Relaxed structures: P63/mmc Li3P(10-10) on P43212 SiO2(100)

2 cells of Li3P(10-10) on 1 of SiO2(100), with [0001] along [010]; the film is strained by +1.8% and −0.2% in the plane and −0.2% along its normal. The learned potential PET-MAD placed the film on the substrate, for up to three pairs of terminations. DFT then relaxed up to 6 Å on each side of the interface, with the rest of the substrate held and the rest of the film rigid, and the same atoms of each slab alone.

The interface (84 Li, 60 O, 28 P and 30 Si atoms), relaxed in r2SCAN+rVV10:
202
Lattice="7.5179 0 0 0 8.595 0 0 0 57.6" pbc="T T F"
O 1.746 5.461 6.951
O 6.848 4.099 7.266
O 4.313 3.102 7.389
O 6.263 0.838 7.538
Si 3.008 2.274 7.779
O 1.6 2.917 7.776
Si 0.925 4.5 7.792
Si 5.441 4.102 7.916
O 3.165 0.785 8.187
Si 6.784 0.25 8.869
O 4.909 5.172 8.908
O 0.836 8.269 8.975
O 0.649 4.699 9.385
O 3.238 7.124 9.429
Si 2.357 8.466 9.359
O 5.908 7.562 9.504
Si 4.71 6.573 9.805
O 6.763 1.399 10.061
O 2.578 0.732 10.716
Si 0.804 4.277 10.928
O 2.097 3.292 11.095
O 4.579 2.41 11.194
Si 6.193 2.159 11.33
O 4.678 6.044 11.322
O 6.941 3.594 11.427
Si 3.033 2.043 11.549
O 1.006 5.618 11.785
O 6.575 1.347 12.659
Si 4.401 6.446 12.865
O 2.878 1.724 13.113
Si 1.319 6.456 13.124
O 2.869 6.871 13.104
O 5.306 7.718 13.247
O 0.436 7.793 13.166
Si 6.617 0.01 13.542
O 4.783 5.174 13.77
O 1.024 5.569 14.435
Si 2.858 2.139 14.663
O 1.547 3.026 14.958
O 4.195 2.951 15.04
O 6.638 0.425 15.092
O 6.628 3.872 15.102
Si 5.078 4.288 15.082
Si 0.642 4.298 15.341
O 2.817 0.802 15.546
O 4.701 5.1 16.418
Si 6.876 0 16.624
O 0.88 4.723 16.872
O 3.323 7.248 16.925
O 0.89 8.17 16.863
Si 2.44 8.585 16.883
O 5.971 7.323 17.006
Si 4.659 6.437 17.301
O 6.494 1.272 17.529
O 2.735 0.877 18.194
Si 0.9 4.307 18.422
O 2.212 3.421 18.717
Si 6.199 2.158 18.84
O 7.082 3.495 18.799
O 4.649 2.574 18.861
O 4.639 6.021 18.851
Si 3.117 2.149 19.099
O 0.942 5.644 19.305
O 6.505 1.385 20.232
Si 4.426 6.415 20.386
O 0.51 7.94 20.442
O 2.967 1.713 20.647
Si 1.275 6.532 20.606
O 2.876 6.732 20.735
O 5.351 7.674 20.763
Si 6.663 8.59 21.036
O 4.92 5.079 21.147
O 1.459 3.451 21.809
O 0.637 5.883 21.956
Si 2.66 2.395 22.066
O 6.783 0.214 22.619
Si 5.017 4.39 22.584
O 3.987 3.136 22.687
Si 0.596 4.465 22.742
O 6.548 3.946 22.888
O 2.172 1.329 23.146
O 4.476 5.414 23.709
O 3.6 7.923 23.934
O 1.165 4.521 24.23
Si 7.006 8.592 24.214
Si 2.458 0.391 24.453
O 1.047 8.053 24.499
Si 4.467 6.758 24.667
O 6.05 7.293 24.675
Li 2.954 4.012 24.776
O 6.817 1.38 24.98
Li 7.252 3.274 24.995
Li 1.302 6.194 25.121
Li 5.557 1.531 26.329
P 2.973 1.55 26.25
P 3.514 6.042 26.494
Li 0.434 1.414 26.582
Li 6.215 6.133 26.617
Li 1.832 3.801 27.475
P 6.924 3.755 27.578
Li 4.531 3.951 27.563
Li 1.887 7.958 27.57
Li 4.488 8.064 27.75
P 6.949 8.118 27.866
Li 3.059 1.594 28.787
Li 6.795 1.662 28.904
Li 7.176 5.925 28.886
Li 3.299 5.973 28.915
Li 0.686 3.719 30.041
P 3.189 3.776 29.958
Li 5.71 3.845 30.034
Li 5.745 8.038 30.108
P 3.205 8.097 30.067
Li 0.686 8.161 30.072
Li 1.958 1.638 31.293
Li 4.452 1.647 31.294
P 6.963 1.642 31.309
Li 1.958 5.935 31.293
Li 4.452 5.945 31.294
P 6.963 5.94 31.309
Li 3.207 3.792 32.502
Li 6.964 3.792 32.518
Li 3.207 8.089 32.502
Li 6.964 8.089 32.518
P 3.204 1.642 33.711
Li 5.717 1.635 33.726
Li 0.693 1.651 33.725
Li 0.693 5.949 33.725
P 3.204 5.939 33.711
Li 5.717 5.932 33.726
Li 1.958 3.786 34.941
Li 4.452 3.796 34.942
Li 1.958 8.084 34.941
Li 4.452 8.094 34.942
P 6.963 3.791 34.958
P 6.963 8.088 34.958
Li 3.207 1.643 36.15
Li 3.207 5.941 36.15
Li 6.964 1.643 36.166
Li 6.964 5.94 36.166
Li 0.693 3.8 37.373
P 3.204 3.791 37.359
Li 5.717 3.784 37.375
Li 0.693 8.098 37.373
P 3.204 8.088 37.359
Li 5.717 8.081 37.375
Li 1.958 1.638 38.589
Li 4.452 1.647 38.59
P 6.963 1.642 38.606
Li 1.958 5.935 38.589
Li 4.452 5.945 38.59
P 6.963 5.94 38.606
Li 3.207 3.792 39.798
Li 6.964 3.792 39.814
Li 3.207 8.089 39.798
Li 6.964 8.089 39.814
P 3.204 1.642 41.007
Li 5.717 1.635 41.023
Li 0.693 1.651 41.022
Li 0.693 5.949 41.022
P 3.204 5.939 41.007
Li 5.717 5.932 41.023
Li 1.958 3.786 42.238
Li 4.452 3.796 42.239
Li 1.958 8.084 42.238
Li 4.452 8.094 42.239
P 6.963 3.791 42.255
P 6.963 8.088 42.255
Li 3.207 1.643 43.447
Li 3.207 5.941 43.447
Li 6.964 1.643 43.463
Li 6.964 5.94 43.463
Li 0.693 3.8 44.67
P 3.204 3.791 44.656
Li 5.717 3.784 44.671
Li 0.693 8.098 44.67
P 3.204 8.088 44.656
Li 5.717 8.081 44.671
Li 1.955 1.644 45.881
Li 4.453 1.641 45.88
P 6.963 1.642 45.874
Li 1.955 5.942 45.881
Li 4.453 5.938 45.88
P 6.963 5.939 45.874
Li 3.209 3.791 47.096
Li 6.967 3.791 47.07
Li 3.209 8.088 47.096
Li 6.967 8.088 47.07
Li 0.687 1.646 48.277
Li 5.72 1.642 48.281
Li 0.687 5.944 48.277
Li 5.72 5.939 48.281
P 3.203 1.643 48.399
P 3.203 5.94 48.399
Li 1.875 3.793 49.408
Li 4.528 3.79 49.408
Li 1.875 8.091 49.408
Li 4.528 8.088 49.408
P 6.962 3.793 49.486
P 6.962 8.09 49.486
Li 6.971 1.642 50.683
Li 6.971 5.94 50.683

The strained slab of P63/mmc Li3P(10-10) alone (84 Li and 28 P atoms), relaxed in r2SCAN+rVV10:
112
Lattice="7.5179 0 0 0 8.595 0 0 0 40.32" pbc="T T F"
Li 3.212 3.803 7.459
Li 3.212 8.1 7.459
Li 0.774 1.656 8.736
P 3.206 1.655 8.655
Li 5.638 1.654 8.733
Li 0.774 5.953 8.736
P 3.206 5.953 8.655
Li 5.638 5.952 8.733
P 6.966 3.803 9.745
P 6.966 8.101 9.745
Li 1.966 3.803 9.864
Li 4.45 3.805 9.865
Li 1.966 8.101 9.864
Li 4.45 8.103 9.865
Li 6.968 1.653 11.046
Li 6.968 5.951 11.046
Li 3.208 1.654 11.072
Li 3.208 5.952 11.072
Li 0.696 3.804 12.26
P 3.207 3.803 12.267
Li 5.717 3.802 12.26
Li 0.696 8.101 12.26
P 3.207 8.1 12.267
Li 5.717 8.1 12.26
Li 1.96 1.649 13.47
Li 4.454 1.659 13.471
P 6.966 1.653 13.487
Li 1.96 5.946 13.47
Li 4.454 5.956 13.471
P 6.966 5.951 13.487
Li 3.209 3.803 14.679
Li 6.966 3.803 14.695
Li 3.209 8.101 14.679
Li 6.966 8.1 14.695
Li 5.719 1.646 15.904
Li 0.695 1.662 15.903
P 3.207 1.653 15.888
Li 5.719 5.944 15.904
Li 0.695 5.96 15.903
P 3.207 5.951 15.888
Li 1.96 3.798 17.119
Li 4.454 3.807 17.119
P 6.966 3.802 17.135
Li 1.96 8.095 17.119
Li 4.454 8.105 17.119
P 6.966 8.1 17.135
Li 3.209 1.654 18.327
Li 6.966 1.654 18.343
Li 3.209 5.952 18.327
Li 6.966 5.952 18.343
P 3.207 3.802 19.537
P 3.207 8.099 19.537
Li 0.695 3.811 19.551
Li 5.719 3.795 19.552
Li 0.695 8.109 19.551
Li 5.719 8.092 19.552
Li 1.96 1.649 20.767
Li 4.454 1.659 20.768
P 6.966 1.653 20.784
Li 1.96 5.946 20.767
Li 4.454 5.956 20.768
P 6.966 5.951 20.784
Li 3.209 3.803 21.976
Li 6.966 3.803 21.992
Li 3.209 8.101 21.976
Li 6.966 8.1 21.992
Li 5.719 1.646 23.2
Li 0.695 1.662 23.199
P 3.207 1.653 23.185
Li 5.719 5.944 23.2
Li 0.695 5.96 23.199
P 3.207 5.951 23.185
Li 1.96 3.798 24.415
Li 4.454 3.807 24.416
P 6.966 3.802 24.432
Li 1.96 8.095 24.415
Li 4.454 8.105 24.416
P 6.966 8.1 24.432
Li 3.209 1.654 25.624
Li 6.966 1.654 25.64
Li 3.209 5.952 25.624
Li 6.966 5.952 25.64
Li 0.695 3.811 26.848
P 3.207 3.802 26.833
Li 5.719 3.795 26.849
Li 0.695 8.109 26.848
P 3.207 8.099 26.833
Li 5.719 8.092 26.849
Li 1.957 1.655 28.059
Li 4.455 1.652 28.058
P 6.966 1.653 28.052
Li 4.455 5.949 28.058
Li 1.957 5.953 28.059
P 6.966 5.95 28.052
Li 6.97 3.802 29.247
Li 6.97 8.099 29.247
Li 3.211 3.802 29.274
Li 3.211 8.099 29.274
Li 0.689 1.657 30.455
Li 5.722 1.653 30.458
Li 0.689 5.955 30.455
Li 5.722 5.95 30.458
P 3.205 1.654 30.576
P 3.205 5.951 30.576
Li 1.877 3.804 31.586
Li 4.53 3.801 31.586
Li 1.877 8.102 31.586
Li 4.53 8.099 31.586
P 6.964 3.804 31.664
P 6.964 8.101 31.664
Li 6.973 1.653 32.861
Li 6.973 5.951 32.861

The interface (84 Li, 60 O, 28 P and 30 Si atoms), relaxed in r2SCAN+rVV10:
202
Lattice="7.5179 0 0 0 8.595 0 0 0 57.6" pbc="T T F"
O 5.425 8.326 7.018
O 2.884 1.712 7.242
O 6.811 2.144 7.427
O 0.409 8.173 7.598
Si 6.628 0.675 7.804
Si 4.539 7.324 7.839
O 2.97 7.532 7.938
O 5.07 5.899 8.217
Si 1.45 7.311 8.356
Si 2.995 2.366 8.637
O 4.224 3.443 8.847
O 1.241 5.816 8.81
O 1.683 3.193 9.193
O 6.755 4.186 9.225
Si 5.223 4.587 9.243
O 6.209 0.15 9.376
Si 0.768 4.413 9.58
O 3.239 1.221 9.852
O 1.117 8.314 10.468
O 4.828 5.206 10.675
Si 6.958 0.003 10.82
Si 2.688 0.225 10.951
O 3.623 7.483 10.983
O 0.91 4.816 11.135
O 6.284 7.283 11.505
Si 4.832 6.528 11.576
O 6.717 1.27 11.778
O 2.735 0.877 12.423
Si 0.9 4.307 12.651
O 2.212 3.421 12.946
O 7.082 3.495 13.027
Si 6.199 2.158 13.069
O 4.649 2.574 13.089
O 4.639 6.021 13.08
Si 3.117 2.149 13.328
O 0.942 5.644 13.534
O 6.575 1.347 14.406
Si 4.401 6.446 14.611
O 2.878 1.724 14.86
Si 1.319 6.456 14.87
O 2.869 6.871 14.85
O 0.436 7.793 14.912
O 5.306 7.718 14.994
Si 6.617 0.01 15.289
O 4.783 5.174 15.516
O 1.024 5.569 16.182
Si 2.858 2.139 16.41
O 1.547 3.026 16.704
O 6.638 0.425 16.839
O 4.195 2.951 16.786
O 6.628 3.872 16.848
Si 5.078 4.288 16.828
Si 0.642 4.298 17.087
O 2.817 0.802 17.293
O 4.701 5.1 18.165
Si 6.876 0 18.37
O 0.88 4.723 18.619
O 0.89 8.17 18.609
Si 2.44 8.585 18.629
O 3.323 7.248 18.671
O 5.971 7.323 18.753
Si 4.659 6.437 19.048
O 6.494 1.272 19.275
O 2.845 0.77 19.981
Si 0.979 4.211 20.141
O 2.253 3.252 20.184
O 4.719 2.629 20.505
Si 6.243 2.155 20.586
O 7.138 3.476 20.56
O 4.568 6.132 20.625
Si 3.221 2.125 20.76
O 1.21 5.37 21.215
O 6.599 1.311 21.912
O 0.291 7.548 22.13
Si 4.353 6.524 22.167
O 3.092 1.86 22.327
Si 1.282 6.326 22.491
O 2.817 6.846 22.598
O 5.17 7.856 22.606
Si 6.666 8.518 22.741
O 4.918 5.26 22.969
O 1.322 3.155 23.689
Si 2.728 2.347 23.818
O 0.869 5.685 23.956
O 6.98 0.213 24.269
O 3.871 3.379 24.407
O 6.473 3.824 24.394
Si 5 4.594 24.447
O 2.619 1.05 24.729
Si 0.547 4.197 24.687
Li 6.351 1.914 24.788
Li 4.136 8.534 24.833
Li 1.14 0.08 25.031
Li 6.547 7.714 25.73
P 4.737 5.91 26.149
Li 2.153 6.088 26.186
Li 3.617 3.584 26.498
Li 2.562 1.355 26.607
P 5.133 1.343 26.747
P 1.098 3.847 26.791
Li 6.039 3.685 27.446
P 1.166 7.981 27.499
Li 0.063 1.589 27.559
Li 3.73 7.97 27.62
Li 6.205 8.104 28.021
Li 0.903 5.807 28.577
Li 4.725 5.704 28.734
Li 4.736 1.568 28.958
Li 2.364 8.062 29.884
P 4.884 7.872 30.045
Li 2.481 3.57 30.078
P 4.956 3.688 30.06
Li 7.475 8.005 30.128
Li 7.381 3.591 30.265
Li 3.655 1.483 31.241
Li 6.15 1.493 31.242
Li 3.655 5.78 31.241
Li 6.15 5.79 31.242
P 1.143 1.487 31.258
P 1.143 5.785 31.258
Li 4.904 3.637 32.45
Li 4.904 7.935 32.45
Li 1.144 3.637 32.466
Li 1.144 7.934 32.466
Li 2.39 1.496 33.673
P 4.902 1.487 33.659
Li 7.414 1.48 33.674
Li 2.39 5.794 33.673
P 4.902 5.785 33.659
Li 7.414 5.778 33.674
P 1.143 3.636 34.906
Li 3.655 3.632 34.889
Li 6.15 3.641 34.89
P 1.143 7.934 34.906
Li 3.655 7.929 34.889
Li 6.15 7.939 34.89
Li 1.144 1.488 36.114
Li 4.904 1.488 36.098
Li 1.144 5.786 36.114
Li 4.904 5.786 36.098
Li 2.39 3.645 37.322
P 4.902 3.636 37.307
Li 7.414 3.629 37.323
Li 2.39 7.943 37.322
P 4.902 7.933 37.307
Li 7.414 7.926 37.323
Li 3.655 1.483 38.538
Li 6.15 1.493 38.538
Li 3.655 5.78 38.538
Li 6.15 5.79 38.538
P 1.143 1.487 38.554
P 1.143 5.785 38.554
Li 4.904 3.637 39.746
Li 4.904 7.935 39.746
Li 1.144 3.637 39.763
Li 1.144 7.934 39.763
Li 2.39 1.496 40.97
P 4.902 1.487 40.956
Li 7.414 1.48 40.971
Li 2.39 5.794 40.97
P 4.902 5.785 40.956
Li 7.414 5.778 40.971
P 1.143 3.636 42.203
Li 3.655 3.632 42.186
Li 6.15 3.641 42.187
P 1.143 7.934 42.203
Li 3.655 7.929 42.186
Li 6.15 7.939 42.187
Li 1.144 1.488 43.411
Li 4.904 1.488 43.395
Li 1.144 5.786 43.411
Li 4.904 5.786 43.395
Li 2.39 3.645 44.618
P 4.902 3.636 44.604
Li 7.414 3.629 44.619
Li 2.39 7.943 44.618
P 4.902 7.933 44.604
Li 7.414 7.926 44.619
P 1.143 1.487 45.823
Li 3.652 1.489 45.83
Li 6.15 1.486 45.828
P 1.143 5.785 45.823
Li 3.652 5.787 45.83
Li 6.15 5.784 45.828
Li 1.147 3.636 47.018
Li 4.906 3.636 47.044
Li 1.147 7.933 47.018
Li 4.906 7.933 47.044
Li 2.384 1.491 48.225
Li 7.417 1.487 48.229
Li 2.384 5.789 48.225
Li 7.417 5.784 48.229
P 4.9 1.488 48.347
P 4.9 5.785 48.347
P 1.141 3.638 49.435
Li 3.572 3.638 49.356
Li 6.225 3.635 49.356
P 1.141 7.935 49.435
Li 3.572 7.936 49.356
Li 6.225 7.933 49.356
Li 1.15 1.487 50.631
Li 1.15 5.785 50.631
